Relaxed structures: SnS on PtSe2

In the stack, the two sheets are strained by up to about 3% to share a cell.

The stack (Pt12S16Se24Sn16), relaxed in r2SCAN+rVV10:
68
Lattice="9.6588 0 0 2.8793 14.4625 0 0 0 22.8756" pbc="T T F"
Se 7.58 0.408 7
Se 1.39 1.609 7
Se 4.85 2.808 7.006
Se 8.301 4.009 7.005
Se 2.103 5.204 6.993
Se 5.568 6.409 6.988
Se 9.028 7.62 6.983
Se 2.825 8.833 6.98
Se 6.275 10.055 6.969
Se 9.743 11.268 6.958
Se 3.547 12.46 6.978
Se 6.998 13.661 6.999
Pt 0 0.003 8.331
Pt 3.46 1.208 8.348
Pt 0.719 3.612 8.346
Pt 4.179 4.815 8.342
Pt 7.642 6.02 8.339
Pt 1.443 7.223 8.326
Pt 4.901 8.435 8.311
Pt 8.357 9.653 8.291
Pt 11.815 10.854 8.303
Pt 5.613 12.053 8.331
Pt 9.076 13.259 8.33
Pt 6.92 2.413 8.354
Se 6.989 8.056 9.643
Se 10.429 9.252 9.63
Se 5.534 0.796 9.688
Se 8.997 2.003 9.691
Se 2.792 3.217 9.692
Se 6.25 4.425 9.694
Se 9.716 5.623 9.685
Se 3.525 6.834 9.668
Se 4.22 10.435 9.652
Se 7.692 11.644 9.665
Se 11.151 12.859 9.668
Se 4.947 14.063 9.679
Sn 0.514 0.243 12.92
Sn 4.5 2.056 12.921
Sn 8.488 3.879 12.907
Sn 2.792 5.671 12.924
Sn 9.089 12.913 12.92
Sn 6.753 7.459 12.979
Sn 10.759 9.277 13.012
Sn 5.111 11.115 12.964
S 6.937 1.007 13.294
S 1.244 2.804 13.285
S 5.218 4.614 13.303
S 9.21 6.431 13.308
S 3.552 8.225 13.291
S 7.533 10.014 13.286
S 11.516 11.835 13.308
S 5.842 13.668 13.317
S 0.1 0.088 15.468
S 4.078 1.899 15.466
S 8.059 3.705 15.452
S 2.383 5.514 15.475
S 6.37 7.317 15.534
S 4.677 10.932 15.499
S 8.661 12.743 15.461
S 10.361 9.124 15.557
Sn 7.336 1.156 15.841
Sn 1.657 2.964 15.838
Sn 3.937 8.378 15.846
Sn 7.924 10.192 15.841
Sn 5.636 4.764 15.854
Sn 9.617 6.57 15.86
Sn 11.91 12.002 15.853
Sn 6.239 13.813 15.857
